Relaxed structures from a DFT study of the N vacancy at the threading screw (c-type) dislocation in GaN (P63mc)

They can include metastable forms and reference structures, such as a clean host or a free molecule. Learned potentials proposed many of the starting structures, and made any amorphous part.

The defect in the dipole's cell (Ga336N335, net moment 1 μB), relaxed in r2SCAN:
671
Lattice="17.5781 -19.2567 2.5678 20.6375 19.2567 -2.5087 0 0 10.3674" pbc="T T T"
N 15.378 13.305 -1.405
N 16.964 10.537 -1.342
N 23.311 10.564 -1.297
N 24.896 13.33 -1.291
N 20.137 10.553 -1.242
N 18.547 13.313 -1.199
N 21.723 13.324 -1.165
N 20.119 16.083 -0.964
N 23.295 16.093 -0.999
Ga 13.747 8.703 -0.919
Ga 26.509 8.741 -0.867
Ga 15.343 11.458 -0.808
Ga 15.34 5.952 -0.656
Ga 16.937 8.706 -0.683
Ga 23.321 8.732 -0.653
Ga 24.921 11.481 -0.725
Ga 24.903 5.994 -0.645
Ga 20.13 8.719 -0.592
Ga 18.533 11.461 -0.623
Ga 21.728 11.472 -0.596
Ga 16.934 14.21 -0.59
Ga 18.534 5.965 -0.501
Ga 21.722 5.981 -0.495
Ga 20.127 14.213 -0.471
Ga 23.321 14.223 -0.513
N 4.252 3.242 -0.261
Ga 16.948 3.213 -0.32
Ga 20.132 3.225 -0.263
Ga 23.301 3.244 -0.315
Ga 18.518 16.955 -0.265
Ga 21.706 16.964 -0.239
Ga 12.198 0.46 0.021
Ga 15.383 0.465 -0.004
Ga 18.565 0.469 0.014
Ga 21.735 0.481 0.03
Ga 24.881 0.511 0.02
N 32.809 3.204 -0.044
N 7.497 3.232 0.053
N 9.265 0.387 0.232
Ga 2.636 2.288 0.218
Ga 17.007 -2.287 0.328
Ga 5.83 2.287 0.345
Ga 34.462 2.253 0.34
Ga 23.382 -2.265 0.394
N 28.254 -3.159 0.479
Ga 13.825 -2.287 0.484
N 9.052 5.953 0.499
N 31.206 5.952 0.5
Ga 26.562 -2.239 0.624
Ga 31.201 2.304 0.571
N 10.619 8.708 0.693
Ga 24.981 -5.015 0.786
N 8.95 -3.149 0.776
N 10.739 3.216 0.806
N 29.473 3.249 0.811
Ga 32.861 5.014 0.835
N 29.651 8.728 0.753
N 7.431 -5.928 0.923
Ga 12.244 -5.028 0.91
Ga 10.635 -2.246 0.938
Ga 9.051 2.386 0.869
Ga 7.394 5.034 0.867
N 12.22 5.947 0.971
N 28.045 5.984 0.982
N 13.79 8.7 1.037
Ga 10.651 -7.776 1.147
Ga 26.569 -7.776 1.078
N 31.373 -3.159 1.122
Ga 8.985 7.782 1.146
N 26.476 8.739 1.088
N 15.389 11.443 1.146
Ga 28.154 -4.99 1.182
N 24.896 11.499 1.23
N 5.816 -3.166 1.313
N 15.368 5.922 1.301
N 24.89 5.961 1.309
N 16.961 8.689 1.271
N 23.308 8.723 1.3
N 18.553 11.462 1.33
Ga 29.739 -7.783 1.44
Ga 9.065 -4.987 1.365
N 13.798 3.137 1.44
N 26.461 3.178 1.407
Ga 10.581 5.026 1.389
Ga 29.685 5.053 1.404
N 20.134 8.707 1.362
N 21.724 11.48 1.357
N 16.98 14.218 1.364
N 23.31 14.253 1.441
Ga 7.477 -7.771 1.507
N 34.523 -3.172 1.492
Ga 29.728 -2.196 1.515
N 18.546 5.934 1.454
N 21.722 5.95 1.46
Ga 12.161 7.789 1.534
N 20.14 14.234 1.483
N 16.968 3.166 1.637
N 23.315 3.186 1.642
Ga 28.103 7.82 1.578
Ga 13.754 10.54 1.641
Ga 31.326 -5.027 1.667
N 7.165 -0.374 1.659
N 28.234 0.379 1.74
N 20.145 3.18 1.693
Ga 26.518 10.572 1.729
N 18.556 16.989 1.688
N 21.719 17.001 1.715
Ga 5.877 -5.031 1.785
N 1.028 -0.41 1.837
N 4.168 -0.391 1.797
N 32.872 -0.374 1.782
Ga 15.343 7.784 1.839
Ga 15.368 13.259 1.827
Ga 7.399 -2.254 1.887
N 36.071 -0.414 1.89
Ga 28.099 2.312 1.934
Ga 13.748 5.028 1.869
Ga 26.512 5.063 1.863
Ga 24.922 7.816 1.87
Ga 16.948 10.529 1.888
Ga 23.33 10.562 1.934
Ga 24.929 13.32 1.938
N 29.544 -0.266 2.033
N 12.251 0.288 1.977
N 15.412 0.393 1.952
N 18.586 0.417 1.97
N 21.771 0.426 1.988
N 24.973 0.419 1.983
Ga 18.539 7.792 2.002
Ga 21.732 7.807 2.013
Ga 20.137 10.547 1.989
Ga 18.544 13.284 2.03
Ga 32.903 -2.288 2.102
Ga 12.229 2.218 2.055
Ga 16.945 5.042 2.103
Ga 23.326 5.063 2.11
Ga 21.734 13.302 2.064
N 18.615 -16.023 2.234
Ga 4.251 -2.28 2.181
N 2.624 2.352 2.174
Ga 20.138 5.052 2.176
Ga 23.326 16.057 2.229
N 15.402 -16.032 2.278
N 17.015 -2.339 2.282
N 20.207 -2.327 2.269
Ga 8.807 0.343 2.305
Ga 15.377 2.287 2.322
Ga 24.919 2.318 2.322
N 34.457 2.343 2.297
N 5.808 2.38 2.295
Ga 20.133 16.039 2.264
N 13.837 -2.364 2.435
N 23.412 -2.321 2.353
Ga 18.557 2.299 2.407
Ga 21.74 2.309 2.416
N 16.996 -13.294 2.489
N 20.211 -13.285 2.501
N 18.611 -5.074 2.487
N 21.811 -5.063 2.537
N 13.776 -13.303 2.634
N 18.605 -10.552 2.6
N 17.007 -7.819 2.628
N 20.211 -7.808 2.615
N 15.417 -5.085 2.585
N 26.646 -2.338 2.602
Ga 34.48 0.439 2.636
Ga 2.605 0.462 2.576
Ga 5.72 0.474 2.578
Ga 37.659 0.451 2.642
Ga 31.375 0.551 2.603
N 31.255 2.429 2.592
N 23.426 -13.287 2.685
N 15.395 -10.562 2.677
N 21.814 -10.545 2.679
N 25.01 -5.047 2.742
Ga 17.004 -0.455 2.705
Ga 20.18 -0.447 2.713
Ga 23.369 -0.432 2.748
Ga 17.02 -16.977 2.778
N 13.809 -7.823 2.796
N 23.413 -7.798 2.754
Ga 13.845 -0.462 2.755
Ga 26.576 -0.429 2.772
N 8.966 2.269 2.825
N 7.423 5.062 2.821
N 32.848 5.082 2.791
N 12.193 -10.547 2.914
N 25.016 -10.547 2.913
N 12.232 -5.095 2.862
N 10.681 -2.424 2.898
Ga 18.606 -14.223 3.046
N 26.603 -7.793 3.034
Ga 18.615 -3.204 2.982
Ga 21.803 -3.19 3.022
Ga 4.206 3.213 2.966
Ga 15.412 -14.234 3.105
Ga 21.794 -14.219 3.138
N 10.609 -7.776 3.104
N 28.202 -5.056 3.141
Ga 15.443 -3.214 3.069
Ga 10.717 -0.537 3.107
N 9.032 7.77 3.104
Ga 17.013 -11.477 3.228
Ga 20.201 -11.467 3.233
Ga 17.026 -5.967 3.204
Ga 20.208 -5.953 3.183
Ga 25.002 -3.165 3.197
Ga 32.892 3.195 3.175
Ga 15.427 -8.729 3.339
Ga 18.612 -8.716 3.253
Ga 21.797 -8.707 3.32
Ga 23.392 -5.941 3.312
N 9.012 -4.994 3.326
Ga 7.38 3.181 3.265
Ga 13.822 -11.482 3.381
Ga 23.385 -11.465 3.397
N 29.785 -7.795 3.397
Ga 13.853 -5.98 3.384
Ga 12.303 -3.244 3.365
N 10.627 4.973 3.351
N 29.638 5.036 3.356
Ga 24.976 -8.707 3.536
N 7.433 -7.756 3.464
N 29.928 -2.479 3.457
N 12.203 7.755 3.493
N 28.066 7.799 3.532
Ga 12.237 -8.712 3.573
Ga 26.56 -5.946 3.605
N 31.416 -5.085 3.617
N 13.789 10.531 3.597
Ga 10.645 -11.473 3.692
Ga 10.656 -5.937 3.73
N 5.847 -4.982 3.743
Ga 28.196 -3.228 3.709
Ga 8.98 5.929 3.723
Ga 31.301 5.951 3.723
N 26.487 10.565 3.684
N 7.433 -2.173 3.846
N 13.795 4.986 3.827
N 26.462 5.049 3.814
N 15.375 7.765 3.795
N 24.894 7.804 3.824
N 16.964 10.535 3.842
N 15.379 13.302 3.78
Ga 9.063 -8.696 3.912
Ga 28.15 -8.709 3.865
N 28.002 2.287 3.888
Ga 10.572 8.704 3.92
N 20.139 10.55 3.942
N 23.313 10.562 3.887
N 24.897 13.328 3.893
Ga 29.749 -5.963 4.025
Ga 9.082 -3.167 3.981
N 12.242 2.176 4
Ga 10.567 3.139 3.999
Ga 29.683 3.212 3.967
N 18.551 7.78 3.955
N 21.723 7.795 3.966
Ga 29.704 8.719 3.982
N 18.551 13.307 3.984
N 21.725 13.321 4.018
N 33.001 -2.28 4.051
N 4.259 -2.233 4.137
Ga 29.738 -0.691 4.087
N 16.965 5.012 4.057
N 20.138 5.027 4.129
N 23.305 5.041 4.063
Ga 7.479 -5.931 4.15
Ga 12.153 5.934 4.198
Ga 28.105 5.978 4.204
N 20.125 16.078 4.219
N 23.298 16.091 4.185
N 15.382 2.246 4.276
N 24.884 2.289 4.273
Ga 13.748 8.702 4.265
Ga 26.518 8.731 4.317
Ga 31.394 -3.299 4.37
N 18.558 2.264 4.361
N 21.729 2.277 4.369
Ga 15.344 11.456 4.377
Ga 5.899 -3.176 4.538
N 31.356 0.363 4.536
N 2.652 0.502 4.529
N 5.854 0.536 4.51
Ga 15.341 5.951 4.528
Ga 24.919 5.99 4.538
Ga 16.938 8.705 4.501
Ga 23.326 8.729 4.53
Ga 24.924 11.477 4.459
N 34.513 0.476 4.589
N 37.686 0.49 4.595
Ga 26.512 3.263 4.622
Ga 20.132 8.717 4.592
Ga 18.535 11.458 4.561
Ga 21.73 11.47 4.588
Ga 16.938 14.203 4.595
N 17.013 -16.918 4.734
Ga 34.531 -3.239 4.718
N 13.778 -0.511 4.711
N 16.978 -0.492 4.66
N 20.161 -0.482 4.667
N 23.321 -0.474 4.701
N 26.415 -0.469 4.73
Ga 13.742 3.2 4.663
Ga 18.537 5.964 4.683
Ga 21.729 5.979 4.689
Ga 20.129 14.21 4.714
Ga 23.323 14.221 4.671
N 18.601 -3.228 4.938
Ga 7.51 -0.404 4.898
Ga 28.029 0.519 4.948
N 4.254 3.242 4.923
Ga 16.951 3.213 4.864
Ga 20.141 3.225 4.921
Ga 23.325 3.245 4.868
Ga 18.523 16.949 4.916
Ga 21.709 16.963 4.945
N 18.605 -14.175 5
N 15.394 -3.235 5.025
N 21.809 -3.22 4.979
Ga 32.929 -0.542 5.035
Ga 4.263 -0.449 5.031
N 15.404 -14.182 5.061
N 21.803 -14.165 5.092
N 20.214 -5.964 5.138
Ga 1.065 -0.463 5.065
Ga 36.099 -0.48 5.111
N 10.467 -0.407 5.086
N 32.837 3.199 5.129
N 17.005 -11.445 5.182
N 20.209 -11.437 5.186
N 18.61 -8.705 5.207
N 17.006 -5.971 5.158
N 25.023 -3.209 5.157
Ga 12.199 0.46 5.205
Ga 15.384 0.466 5.18
Ga 18.568 0.469 5.198
Ga 21.74 0.483 5.214
Ga 24.888 0.517 5.201
N 7.498 3.232 5.237
N 13.803 -11.449 5.337
N 15.404 -8.711 5.293
N 21.817 -8.702 5.275
N 13.797 -5.968 5.341
N 23.424 -5.959 5.269
N 12.168 -3.209 5.329
N 23.413 -11.445 5.352
N 9.266 0.388 5.416
Ga 2.639 2.288 5.402
Ga 15.424 -16.065 5.502
Ga 18.606 -16.052 5.462
N 12.199 -8.706 5.53
N 25.02 -8.711 5.493
Ga 17.008 -2.286 5.511
Ga 20.196 -2.279 5.497
Ga 34.478 2.249 5.522
Ga 5.832 2.287 5.529
N 10.606 -11.465 5.649
N 26.626 -5.946 5.565
Ga 23.386 -2.261 5.578
Ga 17.011 -13.306 5.717
Ga 20.195 -13.296 5.729
N 10.592 -5.939 5.689
Ga 18.611 -5.037 5.716
N 28.26 -3.152 5.668
Ga 13.826 -2.286 5.667
Ga 31.379 2.058 5.738
N 9.053 5.954 5.683
N 31.234 5.96 5.679
Ga 18.607 -10.547 5.83
N 28.199 -8.722 5.823
Ga 20.205 -7.788 5.845
Ga 15.427 -5.042 5.815
Ga 21.8 -5.028 5.766
Ga 26.57 -2.228 5.808
Ga 13.833 -13.309 5.868
Ga 23.378 -13.299 5.911
Ga 15.422 -10.553 5.908
Ga 21.794 -10.541 5.908
N 9.02 -8.702 5.869
Ga 17.018 -7.796 5.859
N 10.62 8.71 5.877
N 29.659 8.723 5.939
Ga 13.833 -7.796 6.026
Ga 23.392 -7.782 5.983
N 29.792 -5.947 5.982
Ga 24.984 -5.011 5.97
N 8.95 -3.149 5.96
N 29.745 3.136 5.974
N 10.74 3.216 5.99
Ga 32.865 4.984 6.007
Ga 12.239 -10.548 6.14
Ga 24.98 -10.548 6.14
N 7.431 -5.928 6.107
Ga 12.244 -5.026 6.094
Ga 10.635 -2.246 6.122
Ga 9.052 2.386 6.053
Ga 7.395 5.034 6.051
N 12.221 5.948 6.155
N 28.081 5.944 6.153
N 13.791 8.702 6.221
Ga 10.651 -7.773 6.331
Ga 26.571 -7.774 6.262
N 31.387 -3.162 6.305
Ga 8.986 7.783 6.33
N 26.489 8.724 6.271
N 15.388 11.449 6.33
Ga 28.158 -4.983 6.369
N 24.9 11.493 6.413
Ga 9.065 -4.987 6.549
N 5.817 -3.166 6.497
Ga 29.734 4.995 6.542
N 15.37 5.922 6.485
N 24.908 5.953 6.493
N 16.961 8.69 6.455
N 20.136 8.707 6.546
N 23.313 8.72 6.484
N 18.552 11.465 6.515
N 21.725 11.479 6.541
N 16.976 14.229 6.55
Ga 29.739 -7.783 6.624
N 13.8 3.138 6.624
N 26.533 3.175 6.575
Ga 10.582 5.026 6.572
N 18.549 5.934 6.638
N 21.729 5.947 6.644
N 23.311 14.251 6.625
Ga 7.478 -7.771 6.691
N 34.532 -3.186 6.676
Ga 29.762 -2.171 6.701
Ga 12.162 7.791 6.718
N 20.139 14.235 6.667
N 7.166 -0.374 6.843
N 16.971 3.166 6.821
N 23.341 3.184 6.824
Ga 28.118 7.793 6.752
Ga 13.754 10.542 6.825
Ga 31.327 -5.028 6.851
N 28.262 0.387 6.91
N 20.154 3.179 6.877
Ga 26.523 10.563 6.91
N 18.552 16.992 6.87
N 21.717 17.001 6.899
Ga 5.878 -5.032 6.969
N 1.035 -0.412 7.02
N 4.17 -0.391 6.981
N 32.931 -0.426 6.997
Ga 26.534 5.054 7.045
Ga 15.343 7.785 7.023
Ga 15.364 13.267 7.01
Ga 7.4 -2.254 7.07
N 36.094 -0.421 7.068
N 15.414 0.394 7.136
Ga 28.179 2.307 7.108
Ga 13.749 5.029 7.053
Ga 24.929 7.81 7.053
Ga 16.946 10.532 7.072
Ga 23.332 10.56 7.117
Ga 24.93 13.317 7.121
N 29.574 -0.218 7.21
N 12.252 0.289 7.161
N 18.589 0.418 7.154
N 21.777 0.426 7.171
N 24.985 0.419 7.164
Ga 12.23 2.218 7.239
Ga 18.54 7.793 7.185
Ga 21.735 7.806 7.196
Ga 20.137 10.548 7.172
Ga 18.541 13.29 7.214
Ga 21.733 13.302 7.248
Ga 32.916 -2.308 7.311
Ga 16.946 5.042 7.286
Ga 23.336 5.06 7.292
N 18.618 -16.023 7.418
Ga 4.253 -2.28 7.365
N 2.624 2.352 7.358
Ga 20.142 5.052 7.359
Ga 20.129 16.041 7.447
Ga 23.325 16.057 7.412
N 15.412 -16.034 7.46
N 17.016 -2.339 7.466
N 20.209 -2.326 7.453
N 23.414 -2.318 7.537
Ga 8.808 0.343 7.488
Ga 15.379 2.287 7.505
Ga 24.954 2.317 7.499
N 34.453 2.328 7.486
N 5.808 2.38 7.479
N 13.837 -2.364 7.619
Ga 18.562 2.3 7.59
Ga 21.753 2.309 7.597
N 16.999 -13.294 7.673
N 20.213 -13.284 7.685
N 18.612 -5.074 7.671
N 21.813 -5.061 7.721
Ga 31.484 0.749 7.704
N 13.783 -13.306 7.827
N 18.606 -10.552 7.784
N 17.007 -7.819 7.812
N 20.212 -7.808 7.799
N 15.418 -5.084 7.769
N 26.649 -2.329 7.785
Ga 34.506 0.417 7.82
Ga 37.668 0.448 7.827
Ga 2.608 0.462 7.76
Ga 5.721 0.474 7.761
N 23.427 -13.286 7.869
N 15.397 -10.562 7.863
N 21.815 -10.544 7.863
N 23.414 -7.797 7.938
N 25.012 -5.044 7.925
Ga 13.846 -0.462 7.938
Ga 17.005 -0.455 7.889
Ga 20.184 -0.445 7.897
Ga 23.376 -0.429 7.932
Ga 17.026 -16.979 7.962
N 13.811 -7.822 7.979
N 12.233 -5.095 8.046
Ga 26.585 -0.419 7.961
N 8.966 2.27 8.008
N 32.795 5.01 7.969
N 7.423 5.062 8.005
N 12.197 -10.545 8.097
N 25.017 -10.545 8.097
N 10.681 -2.424 8.082
Ga 4.205 3.214 8.149
Ga 18.608 -14.223 8.23
N 26.605 -7.787 8.218
Ga 18.616 -3.204 8.166
Ga 21.805 -3.188 8.205
Ga 15.417 -14.237 8.289
Ga 21.795 -14.219 8.322
N 10.61 -7.777 8.288
N 28.207 -5.04 8.328
Ga 15.444 -3.214 8.253
Ga 10.718 -0.537 8.29
N 9.032 7.77 8.288
Ga 17.014 -11.477 8.412
Ga 20.202 -11.466 8.416
Ga 18.613 -8.716 8.437
Ga 17.027 -5.966 8.388
Ga 20.209 -5.953 8.367
Ga 25.006 -3.161 8.379
Ga 32.832 3.123 8.357
Ga 7.38 3.181 8.449
Ga 15.427 -8.73 8.523
Ga 21.798 -8.706 8.504
Ga 23.394 -5.939 8.496
N 9.012 -4.995 8.51
Ga 12.303 -3.244 8.549
N 10.627 4.973 8.534
N 29.575 5.064 8.505
Ga 13.822 -11.486 8.565
Ga 23.386 -11.464 8.581
N 7.435 -7.759 8.648
N 29.785 -7.79 8.581
Ga 13.853 -5.98 8.568
N 29.93 -2.426 8.646
Ga 24.978 -8.704 8.719
N 12.203 7.755 8.676
N 28.053 7.812 8.709
Ga 12.239 -8.713 8.757
Ga 26.565 -5.938 8.788
N 31.412 -5.069 8.801
N 13.789 10.532 8.781
Ga 10.653 -11.478 8.88
Ga 10.656 -5.938 8.913
N 5.847 -4.983 8.927
Ga 28.206 -3.202 8.886
Ga 8.979 5.929 8.906
Ga 31.257 5.924 8.908
N 26.484 10.571 8.865
Ga 28.151 -8.707 9.049
N 7.432 -2.174 9.029
N 13.794 4.986 9.011
N 26.444 5.046 9.004
N 15.374 7.765 8.979
N 24.889 7.807 9.007
Ga 9.064 -8.7 9.096
N 27.879 2.24 9.059
N 18.549 7.781 9.138
N 21.72 7.796 9.149
Ga 10.572 8.704 9.103
Ga 29.749 -5.957 9.208
Ga 9.081 -3.168 9.164
Ga 29.782 -0.591 9.205
N 12.241 2.176 9.183
Ga 10.566 3.139 9.182
N 16.963 5.012 9.241
N 23.294 5.04 9.245
Ga 29.698 8.717 9.163
Ga 7.479 -5.933 9.334
N 32.985 -2.258 9.261
N 4.258 -2.234 9.321
Ga 29.457 3.303 9.275
N 20.133 5.028 9.312
N 24.842 2.278 9.45
Ga 12.152 5.934 9.382
Ga 28.069 6.007 9.396
N 15.38 2.246 9.459
N 18.552 2.263 9.544
Ga 31.38 -3.281 9.556
N 31.364 0.547 9.649
N 21.714 2.274 9.55
Ga 5.898 -3.177 9.721
N 2.651 0.501 9.713
N 5.853 0.536 9.694
N 16.976 -0.493 9.844
N 34.514 0.484 9.776
N 37.681 0.49 9.781
Ga 13.741 3.2 9.846
Ga 26.447 3.259 9.822
N 17.011 -16.92 9.92
Ga 34.522 -3.223 9.906
N 13.777 -0.511 9.895
N 20.157 -0.484 9.851
N 23.315 -0.479 9.884
N 26.406 -0.486 9.921
N 18.599 -3.23 10.121
Ga 7.509 -0.404 10.082
Ga 28.021 0.496 10.143
N 15.393 -14.19 10.245
N 18.601 -14.175 10.185
N 15.393 -3.237 10.209
N 21.805 -3.223 10.162
Ga 1.062 -0.462 10.249
Ga 32.888 -0.47 10.18
Ga 4.262 -0.45 10.215
N 21.801 -14.165 10.276
N 17.004 -5.975 10.342
N 20.212 -5.966 10.321
N 25.017 -3.216 10.34
Ga 36.092 -0.478 10.3
N 10.466 -0.408 10.27
N 17 -11.449 10.366
N 20.207 -11.438 10.37
N 18.608 -8.708 10.39
N 13.787 -11.474 10.521
N 23.412 -11.446 10.535
N 15.399 -8.72 10.478
N 21.816 -8.703 10.458
N 13.796 -5.971 10.525
N 23.421 -5.961 10.453
N 12.168 -3.211 10.513
Ga 18.605 -16.052 10.646
Ga 15.419 -16.07 10.691
N 12.196 -8.715 10.714
N 25.019 -8.712 10.676
N 26.624 -5.949 10.748
Ga 20.194 -2.281 10.68
N 10.601 -11.483 10.839
Ga 17.003 -13.31 10.901
Ga 20.192 -13.296 10.913
N 10.592 -5.941 10.873
Ga 18.609 -5.04 10.9
Ga 21.798 -5.03 10.949
Ga 13.804 -13.342 11.045
Ga 18.603 -10.549 11.013
N 28.199 -8.722 11.007
Ga 17.014 -7.801 11.042
Ga 20.203 -7.79 11.028
Ga 15.425 -5.044 10.999
Ga 23.377 -13.299 11.095
Ga 15.412 -10.567 11.09
Ga 21.792 -10.542 11.092
N 9.02 -8.704 11.052
Ga 13.83 -7.801 11.209
Ga 23.391 -7.784 11.166
N 29.792 -5.948 11.165
Ga 12.232 -10.56 11.325
Ga 24.979 -10.549 11.324
